Relaxed structures from a DFT study of the reaction Sn-O-H* + Hf(NMe2)4 → Sn-O-Hf(NMe2)3* + HNMe2 (next cycle's ligand exchange; following O-H* + SnCl4 → O-SnCl3* + HCl and then O-SnCl3* + H2O → O-SnCl2(OH)* + HCl and then O-SnCl2(OH)* + H2O → O-SnCl(OH)2* + HCl and then O-SnCl(OH)2* + H2O → O-Sn(OH)3* + HCl; the grafted Sn is bonded to one O and one OH of the surface) on α-cristobalite SiO2(101) with 4.9 single silanols per nm²

They can include metastable forms and reference structures, such as a clean host or a free molecule. Learned potentials proposed many of the starting structures, and made any amorphous part.

A slab (H18O67Si32Sn), relaxed in r2SCAN+rVV10 with the first 40 atoms held:
118
Lattice="12.8567 0 0 -2.0524 12.6918 0 0 0 32.5" pbc="T T F"
H 7.08 2.814 6
H 3.353 5.987 6
H -0.375 9.16 6
H 8.755 12.333 6
H 1.73 0.184 6.474
H 10.859 3.357 6.474
H 7.132 6.53 6.474
H 3.405 9.703 6.474
O 5.86 1.102 7.332
O 2.133 4.275 7.332
O 11.262 7.448 7.332
O 7.535 10.621 7.332
Si 6.589 2.542 7.355
Si 2.862 5.715 7.355
Si -0.866 8.888 7.355
Si 8.264 12.061 7.355
Si 2.254 0.295 7.843
O 9.267 0.518 7.774
Si 11.383 3.467 7.843
O 5.539 3.691 7.774
Si 7.656 6.64 7.843
O 1.812 6.864 7.774
Si 3.929 9.813 7.843
O 10.941 10.037 7.774
O 0 2.816 7.898
O 9.129 5.989 7.898
O 5.402 9.162 7.898
O 1.675 12.335 7.898
Si 5.232 0.017 8.345
O 2.383 1.84 8.29
Si 1.505 3.19 8.345
O 11.512 5.013 8.29
Si 10.634 6.363 8.345
O 7.785 8.186 8.29
Si 6.907 9.536 8.345
O 4.058 11.358 8.29
O 7.806 2.577 8.414
O 4.078 5.75 8.414
O 0.351 8.923 8.414
O 9.481 12.096 8.414
Si 9.108 1.721 8.848
Si 1.648 8.063 8.85
Si 10.78 11.238 8.85
O 10.407 2.677 8.864
Si 5.377 4.892 8.853
O 6.68 5.847 8.863
O 2.952 9.02 8.864
O -0.774 12.193 8.863
O 5.244 0.658 9.829
O 1.541 3.84 9.818
O 10.638 7.004 9.827
O 6.926 10.161 9.834
O 8.943 1.134 10.347
O 5.183 4.31 10.346
O 1.442 7.475 10.338
O 10.584 10.658 10.342
O 0.113 2.162 11.227
Si 4.585 0.412 11.279
Si 0.884 3.587 11.263
O 9.215 5.362 11.288
Si 10.002 6.778 11.291
O 5.497 8.496 11.288
Si 6.301 9.895 11.292
O 1.795 11.667 11.263
O -0.144 4.782 11.604
O 8.997 7.989 11.649
O 5.277 11.109 11.645
O 3.578 1.606 11.662
Si 9.463 1.369 11.864
Si 5.691 4.507 11.873
Si 1.955 7.658 11.862
Si -1.742 10.862 11.858
O -0.278 10.21 12.039
O 10.922 0.742 12.122
O 7.158 3.866 12.072
O 3.423 7.018 12.051
O 9.56 2.93 12.231
O 2.106 9.222 12.245
O -1.595 12.429 12.222
O 5.82 6.069 12.257
O 5.786 0.438 12.382
Si 12.477 1.109 12.362
O 2.043 3.607 12.388
Si 8.685 4.285 12.38
O 11.188 6.785 12.388
Si 4.951 7.422 12.387
O 7.459 9.947 12.414
Si 1.255 10.594 12.363
Si 5.077 12.31 12.688
O 8.403 0.583 12.822
Si 3.359 2.758 12.793
O 4.655 3.726 12.84
Si -0.364 5.906 12.754
O 0.919 6.891 12.836
Si 8.807 9.12 12.802
O 10.071 10.124 12.841
O -0.152 1.775 13.831
O 1.442 11.234 13.823
O 8.794 4.885 13.879
O 5.195 8.016 13.868
H 0.751 1.735 14.176
O 3.006 2.124 14.236
H 9.67 5.104 14.216
O -0.698 5.192 14.175
O 4.747 11.655 14.194
H -0.362 4.301 14.317
O 8.662 8.489 14.281
H 4.533 8.54 14.363
H 7.879 7.958 14.454
H 5.287 10.902 14.473
H 3.681 1.6 14.717
H 5.769 0.955 15.292
Sn 2.683 11.347 15.312
O 4.904 0.613 15.54
O 3.701 9.645 15.453
H 3.376 9.173 16.229
O 1.703 10.97 16.961
H 1.385 11.769 17.393

A slab (C8H42HfN4O67Si32Sn), relaxed in r2SCAN+rVV10 with the first 40 atoms held:
155
Lattice="12.8567 0 0 -2.0524 12.6918 0 0 0 32.5" pbc="T T F"
H 7.08 2.814 6
H 3.353 5.987 6
H -0.375 9.16 6
H 8.755 12.333 6
H 1.73 0.184 6.474
H 10.859 3.357 6.474
H 7.132 6.53 6.474
H 3.405 9.703 6.474
O 5.86 1.102 7.332
O 2.133 4.275 7.332
O 11.262 7.448 7.332
O 7.535 10.621 7.332
Si 6.589 2.542 7.355
Si 2.862 5.715 7.355
Si -0.866 8.888 7.355
Si 8.264 12.061 7.355
Si 2.254 0.295 7.843
O 9.267 0.518 7.774
Si 11.383 3.467 7.843
O 5.539 3.691 7.774
Si 7.656 6.64 7.843
O 1.812 6.864 7.774
Si 3.929 9.813 7.843
O 10.941 10.037 7.774
O 0 2.816 7.898
O 9.129 5.989 7.898
O 5.402 9.162 7.898
O 1.675 12.335 7.898
Si 5.232 0.017 8.345
O 2.383 1.84 8.29
Si 1.505 3.19 8.345
O 11.512 5.013 8.29
Si 10.634 6.363 8.345
O 7.785 8.186 8.29
Si 6.907 9.536 8.345
O 4.058 11.358 8.29
O 7.806 2.577 8.414
O 4.078 5.75 8.414
O 0.351 8.923 8.414
O 9.481 12.096 8.414
Si 1.645 8.065 8.842
Si 10.78 11.238 8.85
Si 9.106 1.718 8.858
O 10.407 2.674 8.865
Si 5.377 4.895 8.86
O 6.683 5.845 8.862
O 2.954 9.014 8.868
O -0.774 12.193 8.863
O 5.241 0.659 9.827
O 1.543 3.824 9.824
O 10.645 6.993 9.831
O 6.981 10.158 9.829
O 1.389 7.475 10.322
O 10.578 10.66 10.342
O 8.924 1.147 10.365
O 5.181 4.373 10.378
O 0.073 2.154 11.222
O 5.548 8.439 11.202
O 1.755 11.658 11.212
Si 4.577 0.39 11.273
Si 0.873 3.563 11.262
O 9.248 5.301 11.273
Si 10.008 6.734 11.288
Si 6.323 9.857 11.263
O -0.143 4.773 11.589
O 5.275 11.055 11.568
O 3.589 1.596 11.666
O 8.983 7.926 11.654
Si 1.912 7.662 11.834
Si 9.398 1.328 11.906
Si 5.646 4.554 11.923
Si 11.081 10.866 11.867
O 3.391 7.041 11.981
O 7.123 3.945 12.131
O -0.311 10.23 12.077
O 10.879 0.747 12.156
O -1.646 12.431 12.242
O 9.461 2.882 12.33
Si 4.901 7.481 12.346
O 2.037 9.22 12.251
O 5.774 0.359 12.371
Si 12.436 1.116 12.372
O 2.018 3.569 12.398
Si 8.669 4.288 12.406
O 5.744 6.104 12.385
O 11.187 6.758 12.396
O 7.443 9.88 12.426
Si 1.229 10.631 12.362
Si 5.037 12.195 12.678
O 8.362 0.477 12.835
Si 3.344 2.731 12.809
Si -0.362 5.879 12.751
O 0.916 6.875 12.84
Si 8.802 9.064 12.802
O 10.032 10.109 12.83
O 4.613 3.736 12.854
O 4.991 8.324 13.734
O -0.169 1.8 13.831
O 1.478 11.295 13.794
O 8.848 4.979 13.87
H 5.069 10.427 14.043
O 4.705 11.334 14.082
H 0.742 1.755 14.16
O 2.991 2.085 14.241
H 9.751 5.038 14.207
O -0.69 5.139 14.163
H -0.354 4.242 14.28
H 8.357 7.51 14.341
H 4.173 8.435 14.283
O 8.699 8.407 14.274
H 2.148 8.836 14.448
H 3.653 1.502 14.687
H -0.026 9.103 14.937
H -0.925 7.596 15.094
O 2.842 9.122 15.055
Sn 2.737 11.212 15.332
O 4.841 0.516 15.401
H 4.186 6.068 15.476
H 2.418 6.178 15.632
C -0.467 8.414 15.666
H 5.259 9.278 16.051
H 5.266 0.872 16.187
C 3.347 6.052 16.192
H -1.305 8.943 16.156
H 0.382 10.718 16.391
H 5.896 10.885 16.483
H 3.338 5.049 16.645
N 0.51 7.926 16.609
O 1.287 10.735 16.716
H -0.384 6.02 16.789
C 5.232 10.071 16.798
N 3.858 10.54 17.024
N 3.477 7.089 17.199
H 5.592 6.956 17.334
Hf 2.266 8.74 17.3
C -0.048 6.856 17.419
H 5.634 9.659 17.728
H 4.573 12.356 17.887
C 4.69 6.911 17.966
H -0.912 7.194 18.014
H 0.7 6.467 18.115
C 3.874 11.537 18.104
H 2.876 11.948 18.258
H 4.706 5.934 18.474
H 4.783 7.679 18.739
H 4.192 11.066 19.039
N 2.041 8.894 19.336
H 1.117 10.785 19.255
H 2.754 6.98 19.828
C 1.414 10.029 19.985
C 2.33 7.86 20.31
H 0.51 9.724 20.533
H 2.084 10.508 20.717
H 1.417 7.547 20.84
H 3.04 8.207 21.078

A slab (C8H42HfN4O67Si32Sn), relaxed in r2SCAN+rVV10 with the first 40 atoms held:
155
Lattice="12.8567 0 0 -2.0524 12.6918 0 0 0 32.5" pbc="T T F"
H 7.08 2.814 6
H 3.353 5.987 6
H -0.375 9.16 6
H 8.755 12.333 6
H 1.73 0.184 6.474
H 10.859 3.357 6.474
H 7.132 6.53 6.474
H 3.405 9.703 6.474
O 5.86 1.102 7.332
O 2.133 4.275 7.332
O 11.262 7.448 7.332
O 7.535 10.621 7.332
Si 6.589 2.542 7.355
Si 2.862 5.715 7.355
Si -0.866 8.888 7.355
Si 8.264 12.061 7.355
Si 2.254 0.295 7.843
O 9.267 0.518 7.774
Si 11.383 3.467 7.843
O 5.539 3.691 7.774
Si 7.656 6.64 7.843
O 1.812 6.864 7.774
Si 3.929 9.813 7.843
O 10.941 10.037 7.774
O 0 2.816 7.898
O 9.129 5.989 7.898
O 5.402 9.162 7.898
O 1.675 12.335 7.898
Si 5.232 0.017 8.345
O 2.383 1.84 8.29
Si 1.505 3.19 8.345
O 11.512 5.013 8.29
Si 10.634 6.363 8.345
O 7.785 8.186 8.29
Si 6.907 9.536 8.345
O 4.058 11.358 8.29
O 7.806 2.577 8.414
O 4.078 5.75 8.414
O 0.351 8.923 8.414
O 9.481 12.096 8.414
Si 1.644 8.065 8.842
Si 10.78 11.238 8.85
Si 9.105 1.718 8.859
O 10.407 2.673 8.865
Si 5.378 4.896 8.861
O 6.684 5.845 8.862
O 2.954 9.013 8.868
O -0.775 12.194 8.863
O 5.242 0.657 9.827
O 1.538 3.822 9.825
O 10.648 6.995 9.829
O 6.986 10.162 9.827
O 1.378 7.474 10.32
O 10.584 10.654 10.34
O 8.923 1.15 10.368
O 5.183 4.388 10.384
O 0.068 2.155 11.231
O 5.549 8.438 11.183
O 1.746 11.661 11.214
Si 4.575 0.388 11.272
Si 0.871 3.563 11.266
O 9.257 5.295 11.267
Si 10.008 6.732 11.283
Si 6.325 9.856 11.258
O -0.142 4.777 11.597
O 8.976 7.92 11.643
O 5.276 11.052 11.565
O 3.595 1.602 11.662
Si 1.906 7.664 11.83
Si 9.392 1.327 11.912
Si 5.641 4.571 11.931
Si 11.082 10.859 11.868
O 3.384 7.034 11.963
O 7.121 3.97 12.143
O -0.309 10.226 12.088
O 10.874 0.749 12.163
O 2.05 9.219 12.24
O -1.652 12.425 12.24
O 9.447 2.879 12.342
Si 4.886 7.496 12.328
O 5.771 0.35 12.371
Si 12.432 1.111 12.377
O 2.017 3.569 12.4
Si 8.671 4.295 12.41
O 5.731 6.121 12.405
O 11.185 6.767 12.392
O 7.44 9.871 12.426
Si 1.235 10.623 12.361
Si 5.033 12.186 12.681
O 8.358 0.469 12.839
Si 3.346 2.733 12.808
Si -0.367 5.889 12.752
O 0.912 6.885 12.845
Si 8.799 9.052 12.797
O 10.029 10.099 12.826
O 4.61 3.745 12.856
O 4.942 8.385 13.694
O -0.168 1.784 13.84
O 1.496 11.274 13.795
O 8.864 5 13.865
H 5.038 10.39 14.008
O 4.7 11.308 14.076
H 0.745 1.74 14.164
O 2.999 2.078 14.237
H 9.768 5.041 14.204
O -0.709 5.161 14.167
H -0.341 4.282 14.316
H 8.421 7.461 14.315
O 8.692 8.383 14.263
H 4.132 8.472 14.255
H 2.113 8.773 14.644
H 3.673 1.495 14.668
H -0.869 7.648 15.22
O 2.845 9.102 15.182
H -0.183 9.267 15.174
O 4.897 0.546 15.337
Sn 2.749 11.239 15.334
H 4.44 7.256 15.915
C -0.569 8.497 15.85
H 5.239 9.372 16.134
H 5.25 0.912 16.153
H 11.36 8.884 16.304
H 0.364 10.868 16.35
H 4.094 5.665 16.593
H 5.89 10.954 16.613
O 1.263 10.862 16.689
C 4.383 6.697 16.847
N 0.41 8.102 16.837
H -0.163 6.059 16.85
C 5.2 10.15 16.895
N 3.828 10.645 17.077
H 5.401 6.649 17.267
Hf 2.196 8.909 17.449
C -0.032 6.907 17.537
N 3.447 7.297 17.776
H 5.554 9.707 17.832
H 4.489 12.543 17.799
H -0.997 7.075 18.043
C 3.834 11.71 18.091
H 0.69 6.612 18.302
H 2.821 12.076 18.258
H 3.076 5.448 18.735
C 3.387 6.477 18.974
H 4.215 11.319 19.038
H -0.267 9.59 19.107
N 1.791 9.333 19.407
H 4.37 6.406 19.465
H 2.677 6.883 19.694
C 0.478 9.7 19.897
H 3.771 9.147 20.082
H 0.45 10.744 20.247
C 2.783 9.436 20.452
H 0.174 9.067 20.744
H 2.856 10.459 20.855
H 2.546 8.778 21.302

A slab (C8H42HfN4O67Si32Sn), relaxed in r2SCAN+rVV10 with the first 40 atoms held:
155
Lattice="12.8567 0 0 -2.0524 12.6918 0 0 0 32.5" pbc="T T F"
H 7.08 2.814 6
H 3.353 5.987 6
H -0.375 9.16 6
H 8.755 12.333 6
H 1.73 0.184 6.474
H 10.859 3.357 6.474
H 7.132 6.53 6.474
H 3.405 9.703 6.474
O 5.86 1.102 7.332
O 2.133 4.275 7.332
O 11.262 7.448 7.332
O 7.535 10.621 7.332
Si 6.589 2.542 7.355
Si 2.862 5.715 7.355
Si -0.866 8.888 7.355
Si 8.264 12.061 7.355
Si 2.254 0.295 7.843
O 9.267 0.518 7.774
Si 11.383 3.467 7.843
O 5.539 3.691 7.774
Si 7.656 6.64 7.843
O 1.812 6.864 7.774
Si 3.929 9.813 7.843
O 10.941 10.037 7.774
O 0 2.816 7.898
O 9.129 5.989 7.898
O 5.402 9.162 7.898
O 1.675 12.335 7.898
Si 5.232 0.017 8.345
O 2.383 1.84 8.29
Si 1.505 3.19 8.345
O 11.512 5.013 8.29
Si 10.634 6.363 8.345
O 7.785 8.186 8.29
Si 6.907 9.536 8.345
O 4.058 11.358 8.29
O 7.806 2.577 8.414
O 4.078 5.75 8.414
O 0.351 8.923 8.414
O 9.481 12.096 8.414
Si 1.652 8.068 8.849
Si 9.105 1.716 8.86
O 10.406 2.674 8.865
Si 5.379 4.893 8.855
O 6.681 5.848 8.863
O 2.955 9.021 8.864
Si 10.777 11.237 8.851
O -0.776 12.191 8.864
O 5.235 0.675 9.819
O 1.516 3.822 9.826
O 10.648 6.992 9.831
O 6.956 10.198 9.81
O 10.558 10.647 10.337
O 8.921 1.14 10.366
O 5.191 4.34 10.361
O 1.468 7.501 10.352
O 5.509 8.482 11.157
Si 6.277 9.907 11.232
O 1.712 11.697 11.18
Si 4.548 0.421 11.259
O 0.039 2.18 11.263
Si 0.846 3.586 11.271
O 9.236 5.306 11.27
Si 9.995 6.738 11.28
O 3.568 1.64 11.64
O -0.151 4.817 11.594
O 8.963 7.934 11.623
O 5.221 11.082 11.569
Si 9.376 1.318 11.915
Si 5.654 4.542 11.902
Si 1.936 7.731 11.882
Si 11.056 10.856 11.864
O 7.127 3.939 12.148
O 3.42 7.153 12.148
O -0.331 10.236 12.072
O 10.854 0.735 12.182
O -1.683 12.422 12.228
O 9.459 2.876 12.323
O 5.775 6.107 12.294
Si 4.976 7.502 12.343
O 2.031 9.293 12.283
O 5.737 0.392 12.365
Si 12.411 1.113 12.394
O 2.002 3.61 12.395
Si 8.676 4.284 12.408
O 11.16 6.788 12.402
O 7.421 9.941 12.373
Si 1.197 10.692 12.357
Si 8.741 9.08 12.747
Si 4.983 12.211 12.696
O 8.324 0.48 12.84
Si 3.327 2.764 12.797
O 4.601 3.767 12.843
Si -0.369 5.931 12.751
O 0.903 6.933 12.84
O 10.015 10.071 12.83
O 5.256 8.291 13.752
O 1.423 11.422 13.755
O -0.179 1.753 13.865
O 8.902 4.974 13.868
H 6.157 8.201 14.101
H 4.892 10.418 14.063
O 4.614 11.354 14.089
H 0.741 1.733 14.171
O 2.971 2.117 14.225
H 9.804 4.925 14.214
O -0.713 5.216 14.172
O 8.361 8.395 14.177
H -0.234 4.414 14.406
H 8.784 7.56 14.404
H 2.188 8.895 14.506
H 3.659 1.559 14.675
H -1.095 7.944 15.017
H -0.374 9.547 15.069
O 2.658 9.289 15.247
O 4.873 0.66 15.332
Sn 2.606 11.359 15.359
H 3.952 7.349 15.732
C -0.83 8.773 15.694
H 11.074 9.171 16.084
H 5.174 1.009 16.177
H 4.951 9.402 16.23
H 3.544 5.74 16.349
H 0.172 11.126 16.305
C 3.904 6.742 16.635
H -0.62 6.328 16.724
N 0.06 8.337 16.741
H 5.69 10.95 16.719
O 1.059 11.085 16.674
H 4.932 6.61 17.013
C 4.953 10.183 16.989
N 3.606 10.745 17.142
C -0.478 7.171 17.416
Hf 1.887 9.039 17.381
N 3.043 7.348 17.632
H 11.402 7.388 17.878
H 5.27 9.727 17.934
H 4.321 12.605 17.908
H 0.191 6.839 18.214
C 3.625 11.793 18.168
H 2.623 12.199 18.31
H 2.588 5.484 18.523
C 2.973 6.48 18.793
H -0.528 9.777 19.092
H 3.961 11.377 19.122
H 3.966 6.324 19.244
N 1.516 9.402 19.365
H 2.316 6.897 19.557
C 0.227 9.815 19.88
H 3.491 9.105 20.015
H 0.254 10.843 20.274
C 2.518 9.416 20.406
H -0.105 9.163 20.702
H 2.635 10.415 20.856
H 2.259 8.73 21.227

A slab (C8H42HfN4O67Si32Sn), relaxed in r2SCAN+rVV10 with the first 40 atoms held:
155
Lattice="12.8567 0 0 -2.0524 12.6918 0 0 0 32.5" pbc="T T F"
H 7.08 2.814 6
H 3.353 5.987 6
H -0.375 9.16 6
H 8.755 12.333 6
H 1.73 0.184 6.474
H 10.859 3.357 6.474
H 7.132 6.53 6.474
H 3.405 9.703 6.474
O 5.86 1.102 7.332
O 2.133 4.275 7.332
O 11.262 7.448 7.332
O 7.535 10.621 7.332
Si 6.589 2.542 7.355
Si 2.862 5.715 7.355
Si -0.866 8.888 7.355
Si 8.264 12.061 7.355
Si 2.254 0.294 7.843
O 9.266 0.518 7.774
Si 11.383 3.467 7.843
O 5.539 3.691 7.774
Si 7.656 6.64 7.843
O 1.812 6.864 7.774
Si 3.929 9.813 7.843
O 10.942 10.037 7.774
O 0 2.816 7.898
O 9.129 5.989 7.898
O 5.402 9.162 7.898
O 1.675 12.335 7.898
Si 5.232 0.017 8.345
O 2.383 1.84 8.29
Si 1.505 3.19 8.345
O 11.512 5.013 8.29
Si 10.634 6.363 8.345
O 7.785 8.186 8.29
Si 6.907 9.536 8.345
O 4.058 11.358 8.29
O 7.806 2.577 8.414
O 4.078 5.75 8.414
O 0.351 8.923 8.414
O 9.48 12.096 8.414
Si 1.645 8.064 8.847
Si 9.107 1.719 8.856
O 10.407 2.675 8.866
Si 5.377 4.896 8.865
O 6.684 5.844 8.863
O 2.954 9.015 8.866
Si 10.781 11.238 8.851
O -0.775 12.196 8.862
O 5.236 0.647 9.833
O 1.523 3.852 9.81
O 10.627 6.994 9.831
O 6.998 10.156 9.824
O 1.399 7.479 10.33
O 10.601 10.657 10.343
O 8.929 1.146 10.363
O 5.181 4.393 10.393
O 0.056 2.2 11.225
Si 0.843 3.615 11.247
O 5.517 8.466 11.199
Si 6.309 9.874 11.244
Si 4.571 0.422 11.286
O 9.206 5.348 11.305
Si 9.98 6.774 11.291
O 1.733 11.706 11.299
O 5.269 11.097 11.49
O 3.606 1.658 11.643
O -0.172 4.824 11.58
O 8.967 7.984 11.639
Si 1.904 7.692 11.848
Si 9.403 1.35 11.902
Si 5.632 4.589 11.943
Si 11.085 10.892 11.872
O 3.375 7.055 12.02
O -0.317 10.253 12.131
O 10.882 0.779 12.172
O 7.1 3.967 12.173
O 2.052 9.251 12.228
O -1.64 12.467 12.208
O 9.443 2.907 12.307
O 5.789 0.404 12.376
Si 12.441 1.148 12.372
O 2.006 3.643 12.363
Si 8.652 4.312 12.428
O 5.73 6.141 12.403
O 11.158 6.806 12.397
Si 4.882 7.52 12.363
O 7.408 9.916 12.424
Si 1.228 10.637 12.427
Si 5.05 12.205 12.627
Si -0.392 5.927 12.749
O 8.364 0.493 12.829
Si 3.311 2.786 12.779
O 0.886 6.921 12.846
Si 8.781 9.116 12.795
O 10.004 10.167 12.824
O 4.592 3.773 12.878
O 4.994 8.394 13.729
O -0.145 1.815 13.832
O 8.838 4.958 13.907
O 1.48 11.235 13.886
H 5.037 10.387 13.95
O 4.719 11.315 14.007
H 0.779 1.803 14.133
O 2.887 2.111 14.181
H 9.744 5.073 14.223
O -0.728 5.193 14.16
H -0.357 4.318 14.316
H 4.225 8.525 14.348
O 8.693 8.466 14.27
H 8.205 7.645 14.379
H 5.632 1.139 14.731
H 3.544 1.551 14.655
H 2.241 8.854 15.071
O 4.943 0.688 15.228
O 3.081 9.264 15.307
Sn 2.846 11.278 15.343
H 6.981 2.192 15.432
H 6.498 3.85 15.813
H 7.591 0.119 16.1
C 6.88 2.914 16.248
H 2.172 3.56 16.302
H 0.573 11.98 16.361
H 6.023 11.149 16.487
H 0.946 1.454 16.619
H 7.902 3.122 16.597
O 1.437 11.804 16.748
C 5.44 12.011 16.833
H 3.763 3.766 17.044
N 4.03 11.672 17.056
C 2.773 3.334 17.196
N 6.045 2.428 17.324
N 2.861 1.901 17.419
Hf 4.663 0.915 17.528
C 1.53 1.352 17.55
H 4.46 9.671 17.666
H 1.551 0.295 17.826
H 5.884 12.362 17.77
H 2.3 3.846 18.048
C 3.947 10.568 18.029
H 5.843 4.375 18.138
H 2.905 10.321 18.228
H 0.958 1.872 18.333
C 6.139 3.36 18.442
H 7.168 3.425 18.827
H 4.412 10.877 18.968
H 5.487 3.055 19.262
N 4.803 0.57 19.544
H 6.903 0.607 19.59
H 2.735 0.538 19.912
C 6.052 0.487 20.265
C 3.68 0.447 20.449
H 4.116 12.219 20.793
H 6.127 1.277 21.029
H 1.629 12.169 20.97
H 3.699 1.229 21.224

A slab (H18O67Si32Sn), relaxed in r2SCAN+rVV10 with the first 40 atoms held:
118
Lattice="12.8567 0 0 -2.0524 12.6918 0 0 0 32.5" pbc="T T F"
H 7.08 2.814 6
H 3.353 5.987 6
H -0.375 9.16 6
H 8.755 12.333 6
H 1.73 0.184 6.474
H 10.859 3.357 6.474
H 7.132 6.53 6.474
H 3.405 9.703 6.474
O 5.86 1.102 7.332
O 2.133 4.275 7.332
O 11.262 7.448 7.332
O 7.535 10.621 7.332
Si 6.589 2.542 7.355
Si 2.862 5.715 7.355
Si -0.866 8.888 7.355
Si 8.264 12.061 7.355
Si 2.254 0.294 7.843
O 9.266 0.518 7.774
Si 11.383 3.467 7.843
O 5.539 3.691 7.774
Si 7.656 6.64 7.843
O 1.812 6.864 7.774
Si 3.929 9.813 7.843
O 10.942 10.037 7.774
O 0 2.816 7.898
O 9.129 5.989 7.898
O 5.402 9.162 7.898
O 1.675 12.335 7.898
Si 5.232 0.017 8.345
O 2.383 1.84 8.29
Si 1.505 3.19 8.345
O 11.512 5.013 8.29
Si 10.634 6.363 8.345
O 7.785 8.186 8.29
Si 6.907 9.536 8.345
O 4.058 11.358 8.29
O 7.806 2.577 8.414
O 4.078 5.75 8.414
O 0.351 8.923 8.414
O 9.48 12.096 8.414
Si 1.649 8.064 8.85
Si 9.108 1.72 8.851
O 10.407 2.676 8.864
Si 5.377 4.892 8.852
O 6.679 5.848 8.863
O 2.952 9.021 8.865
Si 10.78 11.238 8.85
O -0.774 12.193 8.864
O 5.245 0.656 9.829
O 1.538 3.836 9.821
O 10.632 7.005 9.827
O 6.931 10.172 9.827
O 5.18 4.313 10.344
O 1.45 7.476 10.34
O 10.586 10.657 10.343
O 8.941 1.134 10.351
O 0.091 2.172 11.234
Si 4.574 0.422 11.274
Si 0.875 3.59 11.266
O 9.213 5.367 11.3
Si 9.996 6.784 11.294
O 5.49 8.513 11.271
Si 6.291 9.915 11.279
O 1.763 11.686 11.262
O 3.58 1.631 11.64
O -0.144 4.796 11.601
O 5.268 11.131 11.619
O 8.99 7.996 11.653
Si 9.446 1.367 11.874
Si 5.686 4.52 11.87
Si 1.955 7.671 11.864
Si -1.753 10.867 11.863
O 10.907 0.744 12.141
O 7.149 3.875 12.073
O 3.424 7.04 12.074
O -0.29 10.218 12.065
O 9.545 2.93 12.236
O 5.823 6.085 12.24
O 2.1 9.238 12.236
O -1.609 12.436 12.22
O 5.761 0.431 12.388
Si 12.462 1.115 12.367
O 2.028 3.604 12.398
Si 8.676 4.288 12.388
O 11.187 6.798 12.387
Si 4.96 7.441 12.378
O 7.445 9.963 12.405
Si 1.247 10.607 12.364
Si 5.056 12.312 12.689
O 8.383 0.582 12.828
Si 3.359 2.769 12.786
O 4.638 3.758 12.836
Si -0.366 5.919 12.751
O 0.916 6.906 12.837
Si 8.788 9.132 12.8
O 10.057 10.129 12.844
O -0.154 1.775 13.838
O 5.233 8.054 13.85
O 1.459 11.24 13.828
O 8.783 4.884 13.888
H 0.757 1.746 14.164
O 3.028 2.11 14.223
H 9.656 5.129 14.216
O -0.695 5.205 14.174
O 4.728 11.582 14.162
H -0.374 4.308 14.307
O 8.614 8.508 14.28
H 4.56 8.523 14.383
H 5.256 10.801 14.383
H 7.778 8.066 14.458
H 3.72 1.573 14.666
Sn 2.736 11.311 15.288
O 4.948 0.588 15.45
O 3.737 9.603 15.472
H 3.366 9.13 16.226
H 5.067 0.857 16.367
O 1.829 10.922 16.991
H 1.041 11.453 17.14
